Relaxed structures from a DFT study of the recoil ejection of N from the surface of bare GaN(10-10)

They can include metastable forms, forms that only their symmetry keeps from distorting, and reference structures, such as a clean host or a free molecule. Many lattices were held, and may come from another functional. Learned potentials proposed many of the starting structures, and made any amorphous part.

A slab (48 Ga and 48 N atoms), relaxed in r2SCAN with the first 48 atoms held:
96
Lattice="10.8451 0 0 -4.9375 9.0948 0 0 0 23.1" pbc="T T F"
N 8.517 0.959 2
N 0.464 2.475 2
N 3.256 3.991 2
N 6.048 5.507 2
N -2.005 7.022 2
N 0.787 8.538 2
Ga 1.319 0.9 2.248
Ga 4.111 2.416 2.248
Ga 6.903 3.932 2.249
Ga -1.15 5.448 2.248
Ga 1.642 6.963 2.248
Ga 4.434 8.479 2.248
Ga 6.825 0.746 2.797
Ga -1.228 2.262 2.797
Ga 1.564 3.777 2.797
Ga 4.356 5.293 2.797
Ga -3.697 6.809 2.797
Ga -0.904 8.325 2.797
N 3.105 0.939 2.881
N 5.898 2.455 2.882
N -2.155 3.97 2.882
N 0.637 5.486 2.881
N 3.429 7.002 2.881
N -4.624 8.518 2.881
N 7.118 0.207 4.729
N -0.935 1.723 4.729
N 1.857 3.238 4.729
N 4.649 4.754 4.729
N -3.404 6.27 4.729
N -0.612 7.786 4.729
Ga -0.011 0.02 4.779
Ga 2.781 1.536 4.779
Ga 5.573 3.052 4.779
Ga -2.48 4.567 4.779
Ga 0.313 6.083 4.779
Ga 3.105 7.599 4.779
N 1.699 0.199 5.649
Ga 8.215 1.515 5.622
N 4.491 1.715 5.649
Ga 0.162 3.03 5.622
N 7.283 3.232 5.65
Ga 2.955 4.546 5.622
N -0.77 4.747 5.649
Ga 5.747 6.062 5.622
N 2.023 6.262 5.649
Ga -2.306 7.577 5.622
N 4.815 7.778 5.649
Ga 0.486 9.093 5.622
Ga 1.394 0.762 7.517
N 8.515 0.963 7.487
Ga 4.186 2.278 7.517
N 0.462 2.479 7.487
Ga 6.978 3.794 7.518
N 3.254 3.995 7.487
Ga -1.075 5.309 7.517
N 6.046 5.511 7.487
Ga 1.717 6.825 7.517
N -2.007 7.026 7.487
Ga 4.509 8.341 7.517
N 0.785 8.542 7.487
Ga 6.805 0.783 8.365
N 3.088 0.97 8.419
Ga -1.248 2.299 8.365
N 5.88 2.486 8.419
Ga 1.544 3.814 8.365
N -2.173 4.002 8.419
Ga 4.336 5.33 8.365
N 0.619 5.518 8.419
Ga -3.717 6.846 8.365
N 3.412 7.034 8.419
Ga -0.925 8.362 8.365
N -4.641 8.55 8.419
N 7.131 0.183 10.268
N -0.922 1.699 10.268
N 1.87 3.215 10.268
N 4.662 4.73 10.268
N -3.391 6.246 10.268
N -0.599 7.762 10.268
Ga 2.799 1.502 10.362
Ga 5.591 3.018 10.362
Ga -2.462 4.534 10.362
Ga 0.33 6.05 10.361
Ga 3.122 7.566 10.361
Ga -4.93 9.081 10.362
Ga 5.344 0.144 10.914
Ga 8.136 1.66 10.914
Ga 0.083 3.176 10.914
Ga 2.875 4.691 10.914
Ga 5.667 6.207 10.914
Ga -2.385 7.723 10.914
N 1.696 0.205 11.178
N 4.488 1.721 11.178
N 7.28 3.237 11.178
N -0.773 4.753 11.178
N 2.019 6.268 11.178
N 4.811 7.784 11.178
